Relaxed structures from a DFT study of these cases:
- a 2-atom Cu cluster on α-cristobalite SiO2(101) with 2.4 OSiMe3 and 2.4 OH per nm²
- a single Cu adatom on α-cristobalite SiO2(101) with 2.4 OSiMe3 and 2.4 OH per nm²
- a 3-atom Cu cluster on α-cristobalite SiO2(101) with 2.4 OSiMe3 and 2.4 OH per nm²
- a 4-atom Cu cluster on α-cristobalite SiO2(101) with 2.4 OSiMe3 and 2.4 OH per nm²
- a 5-atom Cu cluster on α-cristobalite SiO2(101) with 2.4 OSiMe3 and 2.4 OH per nm²
- a 6-atom Cu cluster on α-cristobalite SiO2(101) with 2.4 OSiMe3 and 2.4 OH per nm²

They can include metastable forms and reference structures, such as a clean host or a free molecule. Learned potentials proposed many of the starting structures, and made any amorphous part.

A slab (C12Cu3H48O64Si36, net moment 1 μB), relaxed in PBEsol with the first 40 atoms held:
163
Lattice="12.8567 0 0 -2.0524 12.6918 0 0 0 30.6" pbc="T T F"
H 7.08 2.814 2
H 3.353 5.987 2
H -0.375 9.16 2
H 8.755 12.333 2
H 1.73 0.184 2.474
H 10.859 3.357 2.474
H 7.132 6.53 2.474
H 3.405 9.703 2.474
O 5.86 1.102 3.332
O 2.133 4.275 3.332
O 11.262 7.448 3.332
O 7.535 10.621 3.332
Si 6.589 2.542 3.355
Si 2.862 5.715 3.355
Si -0.866 8.888 3.355
Si 8.264 12.061 3.355
Si 2.254 0.294 3.843
O 9.266 0.518 3.774
Si 11.383 3.467 3.843
O 5.539 3.691 3.774
Si 7.656 6.64 3.843
O 1.812 6.864 3.774
Si 3.929 9.813 3.843
O 10.942 10.037 3.774
O 0 2.816 3.898
O 9.129 5.989 3.898
O 5.402 9.162 3.898
O 1.675 12.335 3.898
Si 5.232 0.017 4.345
O 2.383 1.84 4.29
Si 1.505 3.19 4.345
O 11.512 5.013 4.29
Si 10.634 6.363 4.345
O 7.785 8.186 4.29
Si 6.907 9.536 4.345
O 4.058 11.358 4.29
O 7.806 2.577 4.414
O 4.078 5.75 4.414
O 0.351 8.923 4.414
O 9.48 12.096 4.414
Si 9.108 1.721 4.849
O 10.417 2.675 4.883
Si 5.379 4.891 4.861
O 6.688 5.847 4.882
Si 1.651 8.067 4.851
O 2.962 9.018 4.881
Si 10.781 11.23 4.857
O -0.776 12.2 4.884
O 5.261 0.638 5.847
O 10.674 7.004 5.839
O 1.51 3.808 5.857
O 6.946 10.155 5.855
O 8.916 1.119 6.338
O 1.436 7.472 6.34
O 10.588 10.575 6.326
O 5.18 4.31 6.362
O 9.555 5.153 7.295
Si 10.204 6.636 7.345
O 5.774 8.327 7.306
O 2.011 11.533 7.328
Si 4.784 0.289 7.361
O 0.378 2.055 7.445
Si 1.097 3.509 7.396
Si 6.467 9.791 7.364
O 11.076 0.581 7.813
Si 9.584 1.222 7.809
O 7.355 3.781 7.801
Si 5.855 4.391 7.838
O 3.604 6.905 7.755
Si 2.143 7.605 7.793
O -0.114 10.024 7.84
Si -1.603 10.657 7.806
O 3.721 1.404 7.863
O 9.087 7.687 7.867
O 5.383 10.869 7.904
O 0.025 4.591 7.955
O -1.457 12.226 8.213
Si 12.577 0.878 8.318
O 9.73 2.75 8.325
Si 8.855 4.115 8.329
Si 5.076 7.278 8.33
O 2.319 9.136 8.286
O 6.054 0.339 8.367
O 2.377 3.577 8.378
O 5.964 5.921 8.383
O 11.461 6.74 8.364
O 7.699 9.828 8.418
Si 1.368 10.463 8.372
O 8.666 0.379 8.826
O 10.304 9.852 8.84
Si 3.604 2.643 8.904
O 4.963 3.535 8.88
Si -0.119 5.9 8.905
O 1.214 6.82 8.862
Si 8.964 8.934 8.908
Si 5.268 12.161 8.886
O 12.639 1.216 9.946
O 8.902 4.651 9.861
O 5.032 7.84 9.859
O 1.387 11.017 9.89
H 4.66 8.726 10.002
H 8.307 5.374 10.123
H 12.446 2.103 10.298
H 0.517 11.266 10.338
O 3.316 2.126 10.397
O 8.777 8.396 10.413
O 5.097 11.716 10.428
O -0.336 5.507 10.463
H 7.515 2.173 10.817
H 0.059 8.599 10.773
H 11.147 8.246 11.066
Cu -1.55 12.452 11.11
H 5.836 1.706 11.191
H 6.755 6.133 11.221
H 6.36 9.882 11.253
H 0.82 3.578 11.488
C -0.688 8.197 11.485
H 9.754 0.793 11.616
C 6.874 1.661 11.553
H 2.233 6.848 11.616
H 3.928 4.902 11.668
Cu -1.02 10.334 11.68
Si 5.401 12.603 11.831
Si -0.186 6.414 11.862
Si 8.047 8.15 11.898
H 7.765 11.735 11.908
Si 3.077 2.569 11.989
H 8.292 5.636 12.038
C 7.478 6.377 12.019
C 6.575 9.262 12.135
H 5.211 3.79 12.197
C 7.237 12.661 12.181
H 0.717 1.947 12.286
C 1.258 2.916 12.253
C 4.151 4.056 12.337
C 1.579 6.498 12.431
H 5.679 8.661 12.352
H 6.941 2.232 12.495
H -0.621 8.706 12.493
H 2.899 0.256 12.811
H 1.954 5.525 12.778
H 10.517 5.575 12.769
H 3.392 11.582 12.847
H 4.574 0.862 13.021
H 6.928 6.263 12.968
H 6.757 9.938 12.983
C 3.513 1.137 13.081
C 11.561 5.608 13.116
H 9.716 9.531 13.139
H 1.103 3.387 13.238
C 9.273 8.517 13.25
C 4.425 11.767 13.181
H 9.48 0.151 13.251
H 11.888 4.57 13.285
H 1.668 7.214 13.265
H 10.093 7.789 13.311
Cu -1.787 11.8 13.324
H 4.023 4.402 13.376
H 4.863 10.802 13.47
H 3.283 1.387 14.13
H 11.592 6.134 14.083
H 4.382 12.403 14.081
H 8.742 8.501 14.216

A slab (C12Cu3H48O64Si36, net moment 1 μB), relaxed in rev-vdW-DF2 with the first 40 atoms held:
163
Lattice="12.8567 0 0 -2.0524 12.6918 0 0 0 30.6" pbc="T T F"
H 7.08 2.814 2
H 3.353 5.987 2
H -0.375 9.16 2
H 8.755 12.333 2
H 1.73 0.184 2.474
H 10.859 3.357 2.474
H 7.132 6.53 2.474
H 3.405 9.703 2.474
O 5.86 1.102 3.332
O 2.133 4.275 3.332
O 11.262 7.448 3.332
O 7.535 10.621 3.332
Si 6.589 2.542 3.355
Si 2.862 5.715 3.355
Si -0.866 8.888 3.355
Si 8.264 12.061 3.355
Si 2.254 0.294 3.843
O 9.266 0.518 3.774
Si 11.383 3.467 3.843
O 5.539 3.691 3.774
Si 7.656 6.64 3.843
O 1.812 6.864 3.774
Si 3.929 9.813 3.843
O 10.942 10.037 3.774
O 0 2.816 3.898
O 9.129 5.989 3.898
O 5.402 9.162 3.898
O 1.675 12.335 3.898
Si 5.232 0.017 4.345
O 2.383 1.84 4.29
Si 1.505 3.19 4.345
O 11.512 5.013 4.29
Si 10.634 6.363 4.345
O 7.785 8.186 4.29
Si 6.907 9.536 4.345
O 4.058 11.358 4.29
O 7.806 2.577 4.414
O 4.078 5.75 4.414
O 0.351 8.923 4.414
O 9.48 12.096 4.414
Si 9.106 1.719 4.852
O 10.419 2.673 4.893
Si 5.379 4.888 4.868
O 6.689 5.848 4.892
Si 1.649 8.064 4.856
O 2.964 9.016 4.892
Si 10.78 11.227 4.865
O -0.773 12.198 4.894
O 5.261 0.648 5.845
O 10.68 7.012 5.838
O 1.519 3.821 5.856
O 6.934 10.156 5.862
O 8.891 1.105 6.333
O 1.41 7.455 6.339
O 10.587 10.563 6.335
O 5.187 4.289 6.367
Si 4.751 0.286 7.348
O 9.524 5.151 7.267
Si 10.178 6.639 7.335
O 5.747 8.316 7.305
O 1.994 11.514 7.297
O 0.344 2.038 7.382
Si 1.063 3.5 7.382
Si 6.433 9.79 7.369
O 3.584 6.859 7.737
O 11.058 0.532 7.791
Si 9.573 1.197 7.8
O 3.668 1.396 7.83
O 7.352 3.746 7.849
Si 2.125 7.57 7.792
O 9.054 7.699 7.835
Si -1.613 10.648 7.824
Si 5.849 4.366 7.854
O -0.025 4.583 7.922
O -0.124 10.002 7.879
O 5.335 10.864 7.905
O -1.454 12.223 8.225
Si 12.56 0.87 8.29
O 9.751 2.732 8.309
Si 8.869 4.1 8.325
Si 5.052 7.253 8.324
O 2.323 9.109 8.28
O 6.008 0.346 8.374
O 2.319 3.559 8.404
O 5.963 5.906 8.387
O 11.419 6.735 8.382
O 7.658 9.829 8.44
Si 1.378 10.444 8.363
O 8.636 0.373 8.816
Si 3.564 2.621 8.897
O 4.926 3.517 8.877
Si -0.156 5.878 8.9
O 1.185 6.796 8.862
Si 8.931 8.926 8.907
O 10.273 9.852 8.852
Si 5.226 12.163 8.888
O 12.606 1.271 9.908
O 8.97 4.654 9.855
O 4.971 7.821 9.855
O 1.446 11.02 9.879
H 4.496 8.657 9.998
H 8.405 5.4 10.115
H 12.236 2.115 10.226
H 0.604 11.292 10.34
O 3.302 2.071 10.386
O 8.751 8.339 10.399
O 5.064 11.758 10.444
O -0.361 5.456 10.453
H 7.57 2.261 10.712
H -0.021 8.569 10.814
H 11.074 8.197 11.046
H 5.91 1.765 11.111
H 6.689 6.075 11.115
H 6.264 9.789 11.122
Cu -1.62 12.494 11.173
H 9.825 0.949 11.448
C 6.949 1.754 11.467
H 0.843 3.562 11.507
H 3.866 4.932 11.515
C -0.78 8.139 11.494
H 7.858 11.868 11.491
H 2.169 6.83 11.643
Cu -1.061 10.362 11.725
Si 7.553 0.009 11.781
C 9.426 0.052 11.949
Si -0.253 6.357 11.864
Si 7.966 8.108 11.867
Si 3.11 2.585 11.97
H 5.215 3.894 12.013
C 7.331 6.347 11.969
H 8.127 5.597 12.095
C 6.561 9.315 12.064
C 4.157 4.122 12.201
H 0.746 1.954 12.315
C 1.292 2.915 12.275
H 7.007 2.352 12.392
C 1.508 6.505 12.462
H -0.752 8.635 12.501
H 5.675 8.81 12.482
H 10.458 5.437 12.708
H 3.177 0.256 12.776
H 6.867 10.108 12.761
H 1.905 5.57 12.873
H 6.691 6.276 12.865
H 9.745 0.089 13.003
H 3.612 11.676 13.023
H 4.719 1.078 13.143
C 3.631 1.205 13.104
C 11.488 5.503 13.089
H 4.072 4.507 13.23
H 9.595 9.435 13.207
H 1.153 3.391 13.258
H 11.843 4.476 13.261
H 1.559 7.27 13.255
C 9.154 8.423 13.274
C 4.648 11.951 13.268
H 9.967 7.692 13.352
Cu -1.856 11.816 13.422
H 5.158 11.051 13.633
H 3.274 1.402 14.127
H 11.47 6.02 14.06
H 4.62 12.677 14.096
H 8.582 8.384 14.217

A slab (C12Cu4H48O64Si36), relaxed in r2SCAN+rVV10 with the first 40 atoms held:
164
Lattice="12.8567 0 0 -2.0524 12.6918 0 0 0 30.6" pbc="T T F"
H 7.08 2.814 2
H 3.353 5.987 2
H -0.375 9.16 2
H 8.755 12.333 2
H 1.73 0.184 2.474
H 10.859 3.357 2.474
H 7.132 6.53 2.474
H 3.405 9.703 2.474
O 5.86 1.102 3.332
O 2.133 4.275 3.332
O 11.262 7.448 3.332
O 7.535 10.621 3.332
Si 6.589 2.542 3.355
Si 2.862 5.715 3.355
Si -0.866 8.888 3.355
Si 8.264 12.061 3.355
Si 2.254 0.294 3.843
O 9.266 0.518 3.774
Si 11.383 3.467 3.843
O 5.539 3.691 3.774
Si 7.656 6.64 3.843
O 1.812 6.864 3.774
Si 3.929 9.813 3.843
O 10.942 10.037 3.774
O 0 2.816 3.898
O 9.129 5.989 3.898
O 5.402 9.162 3.898
O 1.675 12.335 3.898
Si 5.232 0.017 4.345
O 2.383 1.84 4.29
Si 1.505 3.19 4.345
O 11.512 5.013 4.29
Si 10.634 6.363 4.345
O 7.785 8.186 4.29
Si 6.907 9.536 4.345
O 4.058 11.358 4.29
O 7.806 2.577 4.414
O 4.078 5.75 4.414
O 0.351 8.923 4.414
O 9.48 12.096 4.414
Si 9.102 1.725 4.831
Si 5.374 4.893 4.844
Si 1.647 8.065 4.844
O 10.412 2.669 4.867
O 6.683 5.842 4.867
O 2.958 9.011 4.867
Si 10.779 11.234 4.859
O -0.775 12.191 4.866
O 5.268 0.657 5.825
O 1.558 3.797 5.846
O 10.701 6.985 5.841
O 6.929 10.15 5.85
O 8.853 1.142 6.309
O 5.15 4.311 6.331
O 1.422 7.469 6.326
O 10.605 10.633 6.352
O 9.618 5.033 7.177
O 5.832 8.224 7.231
O 2.144 11.414 7.202
Si 4.842 0.204 7.317
O 0.548 1.858 7.294
Si 1.159 3.352 7.346
Si 10.253 6.515 7.32
Si 6.495 9.696 7.34
O 11.104 0.63 7.564
Si 9.601 1.172 7.732
O 7.357 3.772 7.671
O 3.6 6.907 7.709
Si 5.851 4.338 7.784
Si 2.108 7.522 7.786
O -0.103 10.123 7.848
Si -1.625 10.663 7.849
O 3.759 1.244 7.9
O 0.035 4.368 7.915
O 9.13 7.521 7.897
O 5.402 10.707 7.973
Si 8.846 4.066 8.221
O 6.153 0.26 8.258
Si 12.54 0.892 8.267
O 2.425 3.441 8.34
Si 5.08 7.229 8.265
O 2.203 9.034 8.347
O 7.766 9.71 8.334
Si 1.419 10.458 8.297
O 9.65 2.671 8.355
O 5.917 5.849 8.381
O 11.497 6.531 8.352
O -1.628 12.167 8.44
O 8.775 0.21 8.717
O 5.012 3.41 8.79
O 1.232 6.609 8.787
O 10.351 9.696 8.804
Si 5.332 12.082 8.825
Si 3.655 2.527 8.873
Si -0.083 5.673 8.859
Si 8.997 8.813 8.87
O 12.364 1.535 9.746
O 8.83 4.735 9.701
O 1.553 11.294 9.664
H 11.989 2.419 9.802
H 8.291 5.524 9.822
O 5.052 7.874 9.76
H 4.594 8.719 9.871
O 3.433 2.083 10.398
H 7.701 2.196 10.433
O -0.258 5.184 10.387
O 8.732 8.302 10.368
O 5.138 11.789 10.396
H 1.177 11.023 10.527
H 5.997 1.942 10.823
H 0.005 7.98 10.804
H 2.803 5.14 10.888
H 11.102 8.041 10.934
H 6.546 6.211 11.095
C 7.013 1.85 11.21
H 4.493 4.734 11.213
H 6.561 10.086 11.215
H 9.869 0.37 11.389
C -0.859 7.726 11.467
H 0.582 3.039 11.611
C 3.474 4.648 11.601
Si 7.449 0.109 11.69
H 9.943 4.898 11.694
Si 3.059 2.84 11.829
Si -0.656 5.894 11.835
Si 7.951 8.114 11.823
Cu 3.019 8.338 11.804
C 7.221 6.403 11.934
H 1.097 1.399 11.976
H 7.952 5.598 12.003
H 5.604 8.861 12.036
Cu 0.827 9.16 12.036
C 6.581 9.354 12.022
H 7.126 2.537 12.053
C 9.228 0.121 12.239
C 1.279 2.453 12.209
H -0.853 8.307 12.415
C 10.721 4.962 12.454
H 3.431 5.2 12.542
Cu 2.561 10.515 12.547
H 3.204 12.28 12.552
H 11.05 3.94 12.672
Cu 0.346 11.348 12.697
H 7.53 11.876 12.664
H 1.547 6.425 12.843
H 6.604 6.361 12.838
H 9.367 0.906 12.988
H 6.69 9.891 12.967
H 4.452 10.992 13.027
C 4.223 12.074 12.957
H 5.136 2.231 13.095
C 0.68 5.816 13.12
H 9.711 9.344 13.067
C 4.06 2.132 13.229
C 9.188 8.392 13.19
H 1.051 2.604 13.267
H 1.011 4.806 13.348
H 9.933 7.601 13.26
H 3.82 1.075 13.382
H 10.301 5.372 13.374
H 0.268 6.25 14.038
H 4.248 12.504 13.958
H 3.788 2.66 14.148
H 8.656 8.428 14.145

A slab (C12Cu4H48O64Si36), relaxed in r2SCAN+rVV10 with the first 40 atoms held:
164
Lattice="12.8567 0 0 -2.0524 12.6918 0 0 0 30.6" pbc="T T F"
H 7.08 2.814 2
H 3.353 5.987 2
H -0.375 9.16 2
H 8.755 12.333 2
H 1.73 0.184 2.474
H 10.859 3.357 2.474
H 7.132 6.53 2.474
H 3.405 9.703 2.474
O 5.86 1.102 3.332
O 2.133 4.275 3.332
O 11.262 7.448 3.332
O 7.535 10.621 3.332
Si 6.589 2.542 3.355
Si 2.862 5.715 3.355
Si -0.866 8.888 3.355
Si 8.264 12.061 3.355
Si 2.254 0.294 3.843
O 9.266 0.518 3.774
Si 11.383 3.467 3.843
O 5.539 3.691 3.774
Si 7.656 6.64 3.843
O 1.812 6.864 3.774
Si 3.929 9.813 3.843
O 10.942 10.037 3.774
O 0 2.816 3.898
O 9.129 5.989 3.898
O 5.402 9.162 3.898
O 1.675 12.335 3.898
Si 5.232 0.017 4.345
O 2.383 1.84 4.29
Si 1.505 3.19 4.345
O 11.512 5.013 4.29
Si 10.634 6.363 4.345
O 7.785 8.186 4.29
Si 6.907 9.536 4.345
O 4.058 11.358 4.29
O 7.806 2.577 4.414
O 4.078 5.75 4.414
O 0.351 8.923 4.414
O 9.48 12.096 4.414
Si 9.104 1.724 4.832
Si 1.648 8.065 4.84
O 10.412 2.671 4.867
Si 5.377 4.891 4.851
O 6.681 5.845 4.866
O 2.953 9.019 4.869
Si 10.777 11.237 4.852
O -0.772 12.187 4.867
O 5.287 0.651 5.829
O 1.55 3.81 5.842
O 10.691 6.999 5.826
O 6.908 10.124 5.863
O 8.874 1.129 6.306
O 5.183 4.298 6.34
O 1.43 7.459 6.317
O 10.567 10.656 6.345
O 9.474 5.156 7.215
O 2.038 11.505 7.246
Si 4.793 0.273 7.313
O 0.412 1.947 7.27
Si 1.073 3.42 7.335
Si 10.176 6.61 7.304
O 5.747 8.318 7.369
Si 6.446 9.772 7.378
O 11.055 0.586 7.692
Si 9.578 1.228 7.751
O 3.693 1.341 7.809
O 7.32 3.761 7.828
Si 5.825 4.374 7.824
O 3.569 6.913 7.786
Si 2.086 7.534 7.788
O 9.098 7.701 7.791
O -0.158 10.126 7.812
Si -1.663 10.721 7.835
O -0.031 4.478 7.857
O 5.384 10.868 7.92
O 6.025 0.311 8.348
Si 12.519 0.933 8.288
O 9.712 2.757 8.263
Si 8.834 4.115 8.278
O 11.415 6.625 8.338
O 2.188 9.076 8.287
Si 1.353 10.45 8.251
O 2.308 3.475 8.376
O 5.919 5.899 8.355
Si 5.038 7.262 8.376
O 7.703 9.816 8.393
O -1.559 12.242 8.38
O 8.654 0.397 8.763
Si 3.573 2.579 8.847
O 4.904 3.495 8.815
Si -0.168 5.762 8.832
O 1.158 6.687 8.79
O 10.291 9.835 8.83
Si 8.96 8.91 8.861
Si 5.27 12.178 8.86
O 12.451 1.546 9.786
O 8.937 4.689 9.79
O 1.438 11.023 9.796
H 12.088 2.429 9.909
O 5.015 7.781 9.899
H 1.163 11.928 9.995
H 8.364 5.416 10.056
O 3.356 1.971 10.32
H 4.301 8.305 10.315
O 8.767 8.294 10.324
O -0.359 5.273 10.353
O 5.119 11.852 10.427
H 7.599 2.348 10.642
H -0.05 8.321 10.7
H 11.066 8.044 10.896
H 6.632 6.175 11.017
H 5.967 1.827 11.057
H 6.194 9.674 11.084
Cu 2.464 9.818 11.171
H 7.948 12.114 11.226
H 3.722 4.878 11.294
C 7.002 1.841 11.404
C -0.819 7.92 11.37
H 9.887 1.16 11.453
H 0.853 3.412 11.508
Si 7.658 0.123 11.699
H 2.001 6.55 11.705
C 9.523 0.2 11.826
H 5.134 3.981 11.835
Si -0.399 6.157 11.768
Si 8.006 8.109 11.791
Si 3.142 2.531 11.88
C 7.242 6.412 11.892
H 0.824 1.735 12.043
C 4.07 4.141 12.023
C 6.735 9.43 11.996
H 7.97 5.617 12.069
C 1.318 2.697 12.188
H 7.053 2.451 12.31
H -0.795 8.534 12.273
H 10.289 5.197 12.414
H 7.199 10.334 12.39
C 1.315 6.216 12.519
H 3.507 0.233 12.742
H 6.552 6.409 12.744
Cu 2.764 8.009 12.651
H 6.008 9.068 12.743
H 9.869 0.09 12.856
C 11.281 5.239 12.871
H 1.693 5.279 12.921
C 3.814 1.241 13.039
H 11.63 4.211 12.994
H 3.973 4.592 13.014
Cu 3.918 9.887 13.03
H 3.757 11.849 13.007
H 4.901 1.262 13.089
H 9.75 9.286 13.094
H 1.13 3.023 13.215
H 9.975 7.539 13.234
C 9.23 8.329 13.175
C 4.83 12.038 13.216
H 1.285 6.94 13.361
H 5.363 11.111 13.506
H 11.189 5.684 13.863
H 3.433 1.41 14.049
H 8.673 8.334 14.117
H 4.865 12.673 14.105
Cu 4.101 8.146 14.595

A slab (C12Cu4H48O64Si36), relaxed in r2SCAN+rVV10 with the first 40 atoms held:
164
Lattice="12.8567 0 0 -2.0524 12.6918 0 0 0 30.6" pbc="T T F"
H 7.08 2.814 2
H 3.353 5.987 2
H -0.375 9.16 2
H 8.755 12.333 2
H 1.73 0.184 2.474
H 10.859 3.357 2.474
H 7.132 6.53 2.474
H 3.405 9.703 2.474
O 5.86 1.102 3.332
O 2.133 4.275 3.332
O 11.262 7.448 3.332
O 7.535 10.621 3.332
Si 6.589 2.542 3.355
Si 2.862 5.715 3.355
Si -0.866 8.888 3.355
Si 8.264 12.061 3.355
Si 2.254 0.294 3.843
O 9.266 0.518 3.774
Si 11.383 3.467 3.843
O 5.539 3.691 3.774
Si 7.656 6.64 3.843
O 1.812 6.864 3.774
Si 3.929 9.813 3.843
O 10.942 10.037 3.774
O 0 2.816 3.898
O 9.129 5.989 3.898
O 5.402 9.162 3.898
O 1.675 12.335 3.898
Si 5.232 0.017 4.345
O 2.383 1.84 4.29
Si 1.505 3.19 4.345
O 11.512 5.013 4.29
Si 10.634 6.363 4.345
O 7.785 8.186 4.29
Si 6.907 9.536 4.345
O 4.058 11.358 4.29
O 7.806 2.577 4.414
O 4.078 5.75 4.414
O 0.351 8.923 4.414
O 9.48 12.096 4.414
Si 9.104 1.721 4.842
Si 5.375 4.892 4.848
Si 1.648 8.068 4.835
O 10.411 2.671 4.866
O 6.682 5.844 4.864
O 2.957 9.014 4.865
Si 10.779 11.232 4.851
O -0.777 12.193 4.866
O 5.257 0.624 5.844
O 1.518 3.838 5.833
O 10.67 7.002 5.827
O 6.954 10.153 5.843
O 8.903 1.132 6.328
O 5.177 4.301 6.335
O 1.419 7.465 6.307
O 10.601 10.611 6.333
O 0.462 1.913 7.21
O 9.581 5.089 7.232
O 5.869 8.237 7.244
Si 4.813 0.192 7.34
Si 1.105 3.397 7.33
Si 10.241 6.566 7.319
Si 6.507 9.719 7.334
O 2.116 11.403 7.262
O 3.639 6.908 7.631
O 11.086 0.613 7.738
O 7.354 3.766 7.748
Si 2.145 7.506 7.744
Si 9.578 1.187 7.791
Si 5.845 4.335 7.807
O -0.105 10.062 7.829
Si -1.604 10.654 7.815
O 3.724 1.241 7.902
O 9.144 7.598 7.899
O 5.401 10.748 7.904
O -0.013 4.372 7.977
Si 12.594 0.886 8.217
O 6.1 0.245 8.316
O 2.382 3.44 8.304
Si 8.847 4.091 8.277
O 11.53 6.606 8.284
Si 5.094 7.233 8.251
O 2.236 9.01 8.327
Si 1.401 10.406 8.326
O -1.512 12.195 8.309
O 9.664 2.699 8.363
O 5.918 5.85 8.386
O 7.752 9.764 8.356
O 1.291 6.566 8.73
O 8.698 0.265 8.769
O 4.963 3.416 8.789
O 10.335 9.781 8.811
Si 5.299 12.064 8.841
Si 3.604 2.535 8.862
Si -0.089 5.736 8.854
Si 8.996 8.88 8.882
O -0.168 1.506 9.746
O 5.002 7.861 9.746
O 8.873 4.716 9.773
H 4.601 8.732 9.842
O 1.496 11.082 9.783
H 8.467 5.577 9.909
H 12.166 2.285 9.971
H 0.214 8.453 10.238
O 3.325 2.096 10.378
O -0.299 5.426 10.419
O 8.74 8.33 10.368
H 0.72 11.23 10.371
O 5.102 11.617 10.375
H 7.306 1.894 10.618
H 11.363 8.311 10.626
H 5.563 1.669 10.78
C -0.491 8.205 11.036
Cu 12.651 0.007 11.126
H 3.843 5.059 11.105
C 6.514 1.545 11.289
H 0.828 3.657 11.395
H 2.341 6.819 11.493
H 6.49 9.964 11.503
H 5.204 4.075 11.631
H 6.973 6.056 11.576
Si -0.106 6.51 11.685
H -0.353 8.974 11.805
Cu 8.434 12.153 11.794
Si 4.811 12.478 11.768
Si 3.13 2.796 11.874
C 4.171 4.345 11.864
Si 8.165 8.176 11.908
H 5.729 8.444 11.971
H 8.622 5.689 12.108
H 2.563 11.524 12.135
H 0.837 2.063 12.188
H 6.531 2.199 12.163
C 1.311 3.053 12.162
C 7.79 6.381 12.23
C 6.576 9.103 12.166
Cu -0.392 11.707 12.194
H 9.099 0.664 12.335
C 1.645 6.576 12.299
Cu 10.29 10.82 12.301
H 10.482 8.879 12.598
C 3.511 11.523 12.68
H 4.166 4.859 12.828
H 1.978 5.656 12.774
H 10.574 5.994 12.755
H 3.845 10.485 12.764
C 6.362 12.618 12.807
C 11.622 5.933 13.044
H 1.71 7.38 13.039
H 6.881 11.668 13.005
H 3.196 0.67 13.114
H 1.133 3.521 13.134
C 9.488 8.823 13.082
C 3.68 1.65 13.23
H 6.503 9.451 13.2
H 4.754 1.496 13.291
H 11.838 4.893 13.299
H 7.423 6.279 13.256
H 9.171 9.817 13.474
H 3.33 11.903 13.687
H 8.186 0.355 13.788
H 11.762 6.535 13.946
H 9.648 8.198 13.964
H 3.341 2.062 14.186
